Relaxed structures from a DFT study of these cases:
- an O vacancy near the interface of amorphous Al2O3 on amorphous InGaZnO4
- an O vacancy with added Cl near the interface of amorphous Al2O3 on amorphous InGaZnO4

They can include metastable forms and reference structures, such as a clean host or a free molecule. Learned potentials proposed many of the starting structures, and made any amorphous part.

A periodic cell (Al52ClGa20In20O157Zn20, charge +1), relaxed in r2SCAN:
270
Lattice="11 0 0 0 11 0 0 0 25.6374" pbc="T T T"
O 0.36 9.972 0.291
Ga 8.42 3.721 0.366
In 2.603 3.937 0.5
Zn 7.013 0.257 0.741
Zn 3.63 0.515 0.704
In 0.026 6.152 1.13
In 3.566 7.537 1.116
O 1.431 7.75 1.126
Cl 6.237 7.705 1.053
In 9.511 9.107 1.093
O 5.819 3.047 1.235
Ga 5.707 4.962 1.217
O 9.095 5.268 1.171
O 3.942 5.445 1.208
O 3.114 2.181 1.646
O 3.392 9.783 1.608
O 9.123 2.596 1.66
Zn 0.014 2.924 1.697
O 0.457 0.999 1.811
Zn 1.525 9.679 1.901
O 1.03 4.481 2.148
O 5.822 0.192 2.313
O 9.725 7.525 2.511
O 8.85 10.538 2.569
Ga 5.808 1.983 2.67
O 6.411 5.39 2.913
Zn 8.523 5.787 3.007
O 4.3 7.627 3.131
Ga 10.417 0.297 3.162
Ga 2.846 1.979 3.438
O 0.448 9.706 3.524
In 4.34 9.828 3.504
Zn 8.861 2.792 3.571
O 1.122 6.683 3.696
O 7.191 1.961 3.872
O 4.607 2.603 3.947
Ga 1.368 4.834 3.972
Ga 10.801 7.941 3.966
O 2.935 0.299 4.117
Zn 5.024 4.617 4.11
O 1.605 2.956 4.324
O 9.381 4.47 4.289
In 6.072 7.272 4.307
In 7.484 10.847 4.274
Zn 2.913 7.071 4.367
O 6.092 9.334 4.475
O 10.1 1.404 4.584
O 3.226 5.123 4.596
O 7.975 6.823 4.967
Zn 1.661 10.147 5.053
O 3.033 8.807 5.168
Ga 5.694 2.324 5.59
Zn 0.089 2.89 5.646
O 6.203 4.117 5.601
O 8.825 10.054 5.676
O 10.696 8.058 5.756
O 0.844 4.853 5.88
O 6.597 0.821 6.029
In 8.297 4.922 5.99
O 5.085 6.752 6.127
In 2.761 3.999 6.407
O 4.093 2.271 6.609
Zn 0.312 6.479 6.736
In 8.729 8.189 6.67
In 9.832 0.488 6.757
O 0.904 10.698 6.75
In 3.963 8.257 6.976
Zn 2.714 0.859 7.128
O 9.684 2.606 7.075
O 1.457 2.481 7.167
Zn 5.648 5.338 7.411
O 9.424 6.221 7.378
O 4.177 10.348 7.375
O 1.813 7.592 7.585
O 7.423 4.425 7.836
O 7.004 8.744 7.807
In 6.387 10.782 7.785
Ga 0.852 9.189 7.851
O 3.973 4.471 8.049
O 8.422 0.383 8.377
O 10.134 8.872 8.441
In 8.037 2.545 8.549
O 6.021 1.867 8.649
Ga 4.35 2.673 8.563
In 0.224 3.039 8.782
Zn 8.537 5.513 9.037
O 3.287 1.13 9.123
O 4.2 8.271 9.104
O 5.902 6.064 9.297
O 1.932 9.693 9.341
Ga 3.854 10.163 9.273
O 10.908 1.043 9.368
Zn 2.228 7.535 9.566
O 9.45 3.829 9.657
In 6.306 8.103 9.675
O 5.653 10.39 9.914
Zn 1.59 0.482 10.03
O 1.671 3.869 10.005
Ga 9.965 7.908 10.034
O 8.294 7.065 10.214
Ga 4.652 5.242 10.338
O 0.442 6.892 10.338
In 9.335 0.182 10.387
O 4.498 3.37 10.409
Zn 5.979 1.365 10.583
O 7.912 1.712 10.653
O 3.149 6.347 10.776
Ga 2.833 2.968 11.206
O 9.715 9.34 11.224
O 2.126 1.343 11.64
In 1.173 5.305 11.57
In 9.139 3.022 11.696
O 3.384 9.343 11.79
O 5.377 5.892 12.024
Zn 7.459 6.336 11.961
Ga 4.188 7.48 11.959
O 5.883 8.431 11.978
O 5.147 1.215 12.289
O 10.985 3.589 12.268
Zn 5.029 10.305 12.305
O 10.049 0.986 12.442
O 8.084 4.625 12.436
O 2.764 4.161 12.586
Ga 0.85 1.217 12.924
Ga 9.774 8.909 13.016
O 8.272 7.756 13.224
O 0.526 8.28 13.335
Ga 2.271 9.133 13.278
Zn 4.31 4.847 13.42
O 3.212 7.362 13.488
O 0.482 5.61 13.558
Ga 5.906 2.011 13.718
O 7.773 2.189 13.738
Ga 6.656 8.443 13.782
O 1.463 10.74 13.866
O 5.84 3.819 14.034
Al 0.04 3.975 14.055
Al 7.699 4.07 14.063
O 6.245 10.202 14.068
O 0.708 2.317 14.358
O 9.478 10.006 14.454
Al 0.616 6.982 14.554
In 9.342 1.135 14.712
O 9.389 3.809 14.82
O 7.407 5.575 15.055
O 3.04 9.233 15.1
O 5.688 7.605 15.223
O 4.067 5.684 15.333
Al 3.575 7.502 15.3
O 5.327 1.456 15.438
O 10.161 7.283 15.488
Al 1.861 10.439 15.62
O 1.908 6.758 15.686
Al 6.213 10.937 15.677
O 3.028 3.372 15.832
Al 5.761 5.691 15.827
O 0.646 4.252 15.909
Al 9.763 9.018 15.897
Al 8.628 6.524 15.971
Al 1.349 2.495 16.073
Al 2.385 5.034 16.054
O 7.883 0.335 16.172
O 2.209 0.984 16.306
O 8.148 8.28 16.288
O 0.356 9.686 16.361
O 10.476 1.917 16.547
Al 4.548 2.743 16.46
Al 9.799 3.645 16.638
O 5.685 4.107 16.822
O 5.504 9.766 16.786
Al 6.482 8.224 16.906
O 8.071 2.901 17.215
O 8.955 5.234 17.155
O 3.877 7.664 17.251
O 6.618 6.397 17.363
Al 7.268 4.422 17.591
Al 7.982 1.22 17.697
O 2.628 10.144 17.708
O 2.349 5.235 17.829
Al 4.111 9.322 17.774
O 4.241 1.905 18.024
O 1.52 2.608 18.028
Al 0.873 9.574 18.078
Al 2.54 1.042 18.17
Al 2.663 6.882 18.315
O 10.368 3.663 18.451
O 1.258 7.902 18.533
O 6.563 0.607 18.551
Al 10.851 1.867 18.605
O 6.748 8.521 18.671
O 10.181 9.164 18.748
O 0.762 0.23 18.758
O 9.296 0.942 18.811
Al 1.196 4.266 18.818
Al 7.223 6.823 19.132
O 7.47 4.817 19.31
Al 9.443 5.053 19.279
O 8.981 6.84 19.292
Al 5.355 1.652 19.381
Al 10.664 7.519 19.435
O 0.233 5.72 19.498
O 4.491 9.398 19.543
Al 6.357 10.008 19.698
Al 9.532 10.461 19.745
O 3.49 6.722 19.87
O 2.905 0.873 20.01
O 0.424 2.013 20.367
O 2.115 4.1 20.373
O 6.008 6.471 20.391
O 6.099 2.888 20.47
O 7.98 10.244 20.457
Al 1.143 0.305 20.584
O 5.448 0.46 20.721
Al 4.805 7.804 20.671
Al 6.224 4.723 20.854
O 2.052 9.693 20.881
Al 3.724 10.533 20.884
O 9.613 4.638 20.973
Al 3.007 5.48 21.044
O 10.959 7.627 21.184
O 10.491 10.562 21.188
O 6.103 8.914 21.309
Al 1.412 2.882 21.507
Al 0.041 5.735 21.6
O 4.484 4.704 21.707
Al 6.644 1.731 21.842
Al 1.634 8.177 21.817
O 1.778 6.28 22.022
O 3.651 8.099 22.047
Al 7.504 9.657 22.023
O 8.311 2.358 22.314
O 1.224 0.742 22.41
O 7.199 4.872 22.422
Al 8.888 4.184 22.475
O 2.856 2.572 22.582
O 0.472 3.893 22.576
O 3.917 10.918 22.723
O 6.949 0.162 22.867
Al 10.957 10.57 22.87
Al 4.257 3.508 22.994
O 9.919 5.821 23.081
O 5.678 2.463 23.154
O 8.52 8.827 23.16
Al 2.652 0.973 23.335
O 0.832 9.049 23.316
Al 9.377 7.322 23.733
Al 4.263 7.899 23.671
Al 5.391 10.835 23.689
Al 8.802 1.75 23.912
Al 6.631 5.69 23.902
O 5.098 6.419 23.915
O 5.597 9.112 24.07
O 10.166 0.606 24.158
O 9.383 3.539 24.271
Al 0.183 3.987 24.279
O 7.783 6.901 24.418
Al 7.171 8.544 24.655
O 4.165 3.498 24.764
O 2.933 8.154 24.789
O 2.217 0.57 24.956
Al 5.781 2.575 25.047
Al 1.112 8.488 25.031
O 5.232 0.77 25.189
O 7.571 1.915 25.197
O 1.096 5.187 25.174
O 10.377 7.696 25.166
O 6.751 4.508 25.258
O 0.656 2.64 25.384
Al 0.55 0.81 25.585
O 7.935 9.782 25.615

A periodic cell (Al52ClGa20In20O157Zn20, charge +1), relaxed in r2SCAN:
270
Lattice="11 0 0 0 11 0 0 0 25.6374" pbc="T T T"
O 0.296 9.942 0.222
Ga 8.386 3.721 0.314
In 2.577 3.926 0.485
Zn 7.017 0.287 0.714
Zn 3.592 0.504 0.676
O 1.342 7.747 1.145
In 9.446 9.089 1.056
O 5.797 3.081 1.187
Ga 5.694 4.983 1.19
O 9.029 5.274 1.151
O 3.919 5.447 1.165
In 10.963 6.129 1.156
In 3.442 7.511 1.158
Cl 6.289 7.629 1.217
O 3.094 2.183 1.635
O 9.097 2.6 1.624
O 3.348 9.769 1.601
Zn 0.001 2.872 1.68
O 0.411 0.937 1.761
Zn 1.462 9.755 1.848
O 0.99 4.45 2.148
O 5.811 0.202 2.296
O 9.661 7.521 2.516
O 8.791 10.542 2.507
Ga 5.782 2.001 2.628
O 6.371 5.373 2.912
Zn 8.475 5.78 3.008
Ga 10.363 0.28 3.132
O 4.257 7.611 3.127
Ga 2.825 1.977 3.431
Zn 8.839 2.8 3.537
O 0.404 9.701 3.502
In 4.288 9.821 3.499
O 1.083 6.666 3.682
O 7.161 1.976 3.84
O 4.587 2.598 3.923
Ga 10.767 7.936 3.947
Ga 1.329 4.817 3.971
O 2.888 0.292 4.101
Zn 4.996 4.61 4.106
In 7.436 10.848 4.236
O 1.579 2.941 4.323
O 9.357 4.472 4.273
In 6.028 7.264 4.348
Zn 2.869 7.059 4.38
O 6.048 9.328 4.448
O 10.065 1.4 4.549
O 3.195 5.113 4.581
O 7.936 6.813 4.98
Zn 1.609 10.137 5.043
O 2.992 8.803 5.161
Ga 5.684 2.323 5.569
O 6.184 4.118 5.597
O 8.791 10.041 5.63
Zn 0.08 2.872 5.652
O 10.677 8.054 5.741
O 0.827 4.849 5.881
O 6.586 0.816 6.002
In 8.291 4.912 5.991
O 5.03 6.745 6.139
In 2.749 3.994 6.403
O 4.086 2.265 6.592
In 9.793 0.481 6.714
Zn 0.303 6.484 6.735
In 8.722 8.184 6.664
O 0.87 10.696 6.747
In 3.918 8.263 6.98
Zn 2.707 0.858 7.129
O 9.676 2.597 7.06
O 1.451 2.478 7.173
Zn 5.641 5.333 7.413
O 9.418 6.219 7.373
O 4.161 10.35 7.364
O 1.79 7.605 7.598
O 7.42 4.42 7.835
O 6.999 8.74 7.788
In 6.388 10.779 7.764
Ga 0.835 9.208 7.879
O 3.967 4.463 8.032
O 8.429 0.377 8.366
O 10.123 8.872 8.472
O 6.031 1.863 8.632
In 8.049 2.542 8.555
Ga 4.36 2.674 8.553
In 0.229 3.044 8.797
Zn 8.535 5.516 9.038
O 3.299 1.133 9.12
O 4.198 8.277 9.097
O 5.907 6.07 9.287
O 1.933 9.707 9.349
Ga 3.86 10.166 9.272
O 10.918 1.058 9.407
Zn 2.234 7.541 9.581
O 9.449 3.828 9.659
In 6.311 8.109 9.667
O 5.672 10.381 9.883
Zn 1.608 0.494 10.048
O 1.669 3.894 10.013
Ga 9.973 7.92 10.08
O 8.302 7.072 10.22
In 9.351 0.171 10.397
O 4.516 3.38 10.392
Ga 4.676 5.25 10.354
O 0.459 6.913 10.379
Zn 5.998 1.341 10.558
O 7.932 1.701 10.656
O 3.177 6.363 10.781
Ga 2.849 2.995 11.195
O 9.743 9.351 11.28
O 2.14 1.379 11.64
In 1.193 5.326 11.607
In 9.15 3.013 11.72
O 3.416 9.349 11.778
O 5.413 5.899 12.025
Zn 7.496 6.35 11.977
Ga 4.225 7.486 11.963
O 5.92 8.438 11.983
O 5.187 1.212 12.269
O 10.974 3.644 12.294
Zn 5.052 10.305 12.334
O 10.069 0.995 12.483
O 8.118 4.639 12.454
O 2.808 4.192 12.569
Ga 0.871 1.254 12.934
Ga 9.812 8.935 13.091
O 8.318 7.769 13.246
Ga 2.301 9.128 13.267
Zn 4.347 4.857 13.434
O 0.558 8.285 13.388
O 3.25 7.374 13.492
O 0.559 5.623 13.629
Ga 5.959 2.021 13.682
O 7.825 2.204 13.743
Ga 6.704 8.451 13.794
O 1.507 10.758 13.826
O 5.883 3.824 14.024
Al 0.057 4.002 14.09
Al 7.738 4.094 14.085
O 6.283 10.21 14.061
O 0.794 2.382 14.347
Al 0.658 7.003 14.626
O 9.528 9.987 14.571
In 9.339 1.105 14.763
O 9.418 3.831 14.865
O 7.457 5.609 15.064
O 3.117 9.269 15.07
O 5.736 7.631 15.236
O 4.128 5.716 15.324
Al 3.641 7.538 15.306
O 5.348 1.466 15.379
O 10.224 7.278 15.599
Al 1.931 10.475 15.559
O 1.98 6.795 15.728
Al 6.212 10.947 15.668
O 3.068 3.401 15.771
Al 5.817 5.734 15.842
O 0.686 4.269 15.996
Al 8.668 6.522 16.032
Al 1.396 2.519 16.059
Al 2.461 5.061 16.05
Al 9.844 9.017 16.058
O 7.856 0.346 16.212
O 2.245 1.003 16.282
O 8.194 8.275 16.34
O 0.494 9.698 16.339
Al 4.606 2.79 16.381
O 10.517 1.897 16.516
Al 9.795 3.597 16.68
O 5.735 4.14 16.782
O 5.554 9.776 16.799
Al 6.527 8.241 16.936
O 8.944 5.193 17.206
O 8.067 2.866 17.252
O 3.966 7.691 17.279
O 6.647 6.415 17.393
Al 7.27 4.387 17.634
O 2.762 10.203 17.726
Al 7.913 1.198 17.761
O 2.525 5.226 17.827
Al 4.207 9.334 17.843
O 4.295 1.975 17.906
O 1.554 2.607 18.032
Al 1.021 9.612 18.045
Al 2.65 1.077 18.116
Al 2.746 6.891 18.319
O 10.345 3.557 18.492
O 10.205 9.123 18.51
O 6.49 0.593 18.629
Al 10.898 1.82 18.612
O 1.394 7.978 18.551
Al 1.187 4.322 18.657
O 6.758 8.533 18.715
O 0.875 0.225 18.814
O 9.331 0.863 18.751
O 0.16 5.774 18.931
Al 9.481 5.085 19.21
Al 7.23 6.827 19.163
O 8.971 6.875 19.332
Al 10.723 7.477 19.27
Al 5.124 1.579 19.448
O 7.48 4.793 19.352
O 4.576 9.387 19.638
Al 9.525 10.341 19.615
Al 6.403 10.023 19.759
O 3.34 0.948 19.88
O 3.491 6.765 19.93
O 1.947 4.253 20.346
O 0.483 1.945 20.424
O 5.989 6.447 20.396
O 5.976 2.876 20.458
O 8.026 10.222 20.451
Al 1.017 0.224 20.69
Al 4.87 7.818 20.74
Al 6.189 4.689 20.826
O 5.592 0.414 20.86
O 9.774 4.738 20.941
O 2.124 9.771 20.863
Al 3.786 10.545 20.918
O 0.128 7.516 21.004
Al 2.987 5.513 21.066
O 10.483 10.396 21.055
Al 1.338 3.009 21.47
O 6.231 8.848 21.461
O 4.423 4.672 21.732
Al 6.633 1.717 21.773
Al 0.084 5.794 21.78
Al 1.697 8.184 21.775
O 1.835 6.292 22.147
O 3.662 8.165 22.06
Al 7.656 9.675 22.072
O 8.281 2.404 22.227
Al 8.899 4.235 22.406
O 7.191 4.893 22.383
O 1.042 0.497 22.507
O 2.729 2.482 22.508
O 0.46 3.976 22.623
O 3.89 10.954 22.73
Al 10.65 10.281 22.845
Al 4.175 3.388 22.93
O 9.106 9.109 22.933
O 7.076 0.172 22.963
O 5.615 2.356 23.119
O 9.843 5.944 23.085
Al 2.498 0.872 23.304
O 0.793 8.878 23.274
Al 9.388 7.501 23.697
Al 4.188 7.976 23.707
Al 5.403 10.939 23.663
Al 8.697 1.706 23.828
Al 6.638 5.789 23.828
O 5.135 6.575 24.001
O 10.041 0.572 24.145
O 7.685 7.212 24.134
O 9.341 3.558 24.207
O 5.423 9.232 24.193
Al 0.131 3.949 24.32
O 4.114 3.48 24.698
O 2.86 8.123 24.826
Al 6.8 8.486 24.941
O 2.173 0.558 24.967
Al 5.719 2.573 25.022
Al 1.052 8.436 25.021
O 5.219 0.798 25.213
O 7.522 1.985 25.16
O 6.754 4.646 25.227
O 1.038 5.166 25.198
O 10.298 7.679 25.211
O 0.605 2.6 25.366
Al 0.457 0.768 25.493
O 7.837 9.736 25.562

A periodic cell (Al52ClGa20In20O157Zn20, charge +1), relaxed in r2SCAN:
270
Lattice="11 0 0 0 11 0 0 0 25.6374" pbc="T T T"
O 7.824 9.706 0.027
Ga 5.141 4.944 0.097
O 0.288 9.946 0.222
Ga 8.19 3.711 0.33
In 2.353 3.864 0.545
Zn 3.646 0.486 0.708
Zn 7.317 0.328 1.009
O 5.872 3.19 1.009
O 8.99 5.233 1.082
O 3.721 5.437 1.103
Cl 6.241 7.349 1.122
In 9.473 9.066 1.101
In 10.899 6.134 1.172
O 1.272 7.76 1.167
In 3.373 7.53 1.258
O 3.099 2.208 1.616
O 8.895 2.577 1.637
O 3.294 9.762 1.591
O 0.341 0.981 1.73
Zn 10.786 2.89 1.685
Zn 1.426 9.779 1.869
O 5.612 0.353 2.061
O 0.849 4.429 2.178
Ga 5.696 2.133 2.494
O 8.722 10.604 2.493
O 9.629 7.5 2.554
Zn 8.345 5.728 2.882
Ga 10.327 0.333 3.12
O 4.261 7.707 3.149
O 6.46 5.67 3.268
Ga 2.827 2.011 3.424
In 4.335 9.892 3.449
O 0.326 9.729 3.495
Zn 8.702 2.873 3.583
O 1.105 6.699 3.689
O 7.035 1.964 3.796
O 4.562 2.699 3.864
O 2.874 0.306 4.048
Ga 1.302 4.843 3.978
Ga 10.749 7.919 3.995
Zn 5.028 4.728 4.067
O 1.578 2.951 4.328
O 9.269 4.554 4.251
O 6.147 9.475 4.337
O 9.954 1.506 4.446
Zn 2.914 7.093 4.429
In 6.124 7.397 4.416
In 7.584 10.965 4.461
O 3.177 5.14 4.558
Zn 1.606 10.127 5.001
O 3.021 8.845 5.205
O 7.995 7.05 5.251
Ga 5.678 2.356 5.505
Zn 0.024 2.81 5.625
O 6.146 4.138 5.642
O 10.778 8.099 5.793
O 8.937 10.159 5.819
O 0.779 4.822 5.856
In 8.246 5.071 5.976
O 6.631 0.919 6.102
O 5.04 6.795 6.146
In 2.728 3.953 6.328
O 4.066 2.231 6.533
Zn 0.335 6.457 6.741
In 8.793 8.259 6.792
O 0.975 10.679 6.761
In 3.944 8.277 7.022
In 9.933 0.431 7.121
Zn 2.717 0.836 7.104
O 1.424 2.461 7.145
O 9.685 2.543 7.113
Zn 5.612 5.318 7.388
O 9.507 6.25 7.449
O 4.207 10.357 7.418
O 1.845 7.546 7.62
O 7.453 4.484 7.83
Ga 0.901 9.141 7.82
In 6.354 10.835 7.847
O 7.015 8.815 7.872
O 3.92 4.449 7.979
O 8.345 0.389 8.524
In 8.007 2.588 8.541
Ga 4.311 2.682 8.504
O 10.177 8.943 8.479
O 5.994 1.916 8.647
In 0.22 3.068 8.762
Zn 8.588 5.535 9.045
O 3.249 1.161 9.097
O 4.209 8.292 9.149
O 10.838 1.007 9.284
O 5.872 6.057 9.278
O 1.936 9.694 9.337
Ga 3.843 10.18 9.322
Zn 2.239 7.55 9.612
O 9.455 3.835 9.659
In 6.307 8.085 9.681
Zn 1.541 0.492 9.966
O 1.642 3.893 10.004
O 5.599 10.464 10.002
Ga 9.98 7.959 10.081
O 8.311 7.091 10.223
O 4.486 3.373 10.373
Ga 4.664 5.24 10.363
O 0.454 6.943 10.399
In 9.283 0.238 10.497
Zn 5.926 1.492 10.592
O 7.871 1.799 10.701
O 3.159 6.343 10.796
Ga 2.819 2.97 11.169
O 9.73 9.379 11.285
O 2.062 1.359 11.573
In 1.197 5.33 11.604
In 9.14 3.084 11.703
O 3.411 9.329 11.776
O 5.397 5.888 12.03
Zn 7.482 6.37 11.978
Ga 4.215 7.478 11.966
O 5.923 8.416 11.971
Zn 5.088 10.318 12.211
O 5.122 1.243 12.3
O 10.968 3.662 12.288
O 10.05 1.022 12.46
O 8.095 4.665 12.472
O 2.795 4.154 12.556
Ga 0.859 1.239 12.924
Ga 9.806 8.92 13.082
O 8.307 7.767 13.252
Ga 2.3 9.122 13.261
Zn 4.325 4.834 13.424
O 0.551 8.277 13.388
O 3.235 7.359 13.494
O 0.586 5.613 13.637
Ga 5.932 2.018 13.703
O 7.797 2.201 13.766
Ga 6.688 8.458 13.786
O 1.493 10.748 13.817
O 5.864 3.825 14.042
O 6.279 10.214 14.044
Al 0.058 3.996 14.083
Al 7.723 4.082 14.09
O 0.793 2.374 14.329
O 9.519 9.994 14.544
Al 0.658 6.997 14.626
In 9.313 1.107 14.765
O 9.416 3.823 14.85
O 7.448 5.588 15.075
O 3.087 9.249 15.074
O 5.722 7.615 15.222
O 4.107 5.697 15.32
Al 3.626 7.52 15.302
O 5.339 1.453 15.4
O 10.21 7.271 15.581
Al 1.902 10.456 15.552
O 1.966 6.78 15.745
Al 6.202 10.931 15.659
O 3.052 3.379 15.773
Al 5.8 5.71 15.828
O 0.672 4.247 15.995
Al 2.445 5.04 16.048
Al 8.66 6.511 16.024
Al 9.82 9.012 16.019
Al 1.38 2.497 16.05
O 7.85 0.315 16.211
O 2.225 0.979 16.278
O 8.182 8.267 16.322
O 0.461 9.689 16.338
Al 4.588 2.772 16.39
O 10.508 1.878 16.496
Al 9.802 3.584 16.665
O 5.716 4.124 16.789
O 5.535 9.758 16.786
Al 6.514 8.226 16.915
O 8.066 2.845 17.22
O 8.951 5.18 17.195
O 3.955 7.667 17.269
O 6.646 6.402 17.375
Al 7.274 4.369 17.596
O 2.738 10.175 17.726
Al 7.909 1.182 17.751
O 2.512 5.197 17.826
Al 4.187 9.31 17.826
O 4.266 1.944 17.907
O 1.537 2.582 18.03
Al 0.99 9.588 18.043
Al 2.62 1.048 18.11
Al 2.718 6.871 18.294
O 10.334 3.535 18.485
O 1.366 7.951 18.53
O 10.194 9.107 18.544
O 6.484 0.57 18.613
Al 10.89 1.803 18.63
Al 1.182 4.292 18.667
O 6.762 8.521 18.692
O 0.863 0.204 18.812
O 9.32 0.853 18.757
O 0.158 5.747 18.952
Al 7.223 6.815 19.133
Al 9.474 5.059 19.199
O 7.476 4.754 19.315
O 8.96 6.844 19.334
Al 10.71 7.456 19.279
Al 5.109 1.546 19.429
O 4.565 9.349 19.624
Al 9.519 10.335 19.631
Al 6.398 9.995 19.74
O 3.291 0.916 19.883
O 3.45 6.756 19.912
O 5.959 6.412 20.332
O 0.488 1.922 20.434
O 5.957 2.831 20.433
O 1.951 4.208 20.351
O 8.012 10.203 20.456
Al 1.042 0.195 20.683
Al 6.181 4.644 20.73
Al 4.848 7.779 20.716
O 5.556 0.375 20.827
O 9.775 4.691 20.93
O 2.128 9.7 20.861
Al 3.772 10.511 20.889
Al 2.967 5.497 21.044
O 0.109 7.487 21.018
O 10.494 10.394 21.058
O 6.222 8.789 21.441
Al 1.35 2.971 21.494
O 4.424 4.677 21.692
Al 6.597 1.647 21.77
Al 0.062 5.756 21.781
Al 1.687 8.135 21.787
O 1.814 6.246 22.145
O 3.688 8.023 22.103
Al 7.641 9.624 22.067
O 8.261 2.313 22.202
O 7.226 4.889 22.223
Al 8.874 4.128 22.345
O 1.085 0.471 22.498
O 2.76 2.47 22.553
O 0.451 3.943 22.629
O 3.868 10.855 22.695
Al 10.67 10.273 22.841
O 6.978 0.077 22.94
Al 4.199 3.413 22.901
O 9.121 9.12 22.924
O 5.638 2.415 23.083
O 9.836 5.927 23.097
Al 2.536 0.836 23.322
O 0.796 8.85 23.287
Al 6.726 5.809 23.633
Al 9.393 7.508 23.673
Al 5.35 10.744 23.654
Al 8.733 1.705 23.831
Al 4.161 7.8 23.76
O 7.639 7.274 24.015
O 10.069 0.568 24.132
O 5.091 6.314 24.093
O 9.284 3.513 24.159
O 5.394 9.058 24.224
Al 0.036 3.985 24.309
O 4.164 3.611 24.699
Al 5.765 2.386 24.939
O 6.821 4.603 24.932
O 2.835 8.007 24.857
O 2.164 0.6 24.987
O 5.057 0.767 25.037
Al 1.033 8.409 25.039
Al 6.818 8.465 25.03
O 7.524 1.849 25.138
O 0.947 5.186 25.2
O 10.255 7.68 25.214
O 0.537 2.639 25.384
Al 0.452 0.78 25.491
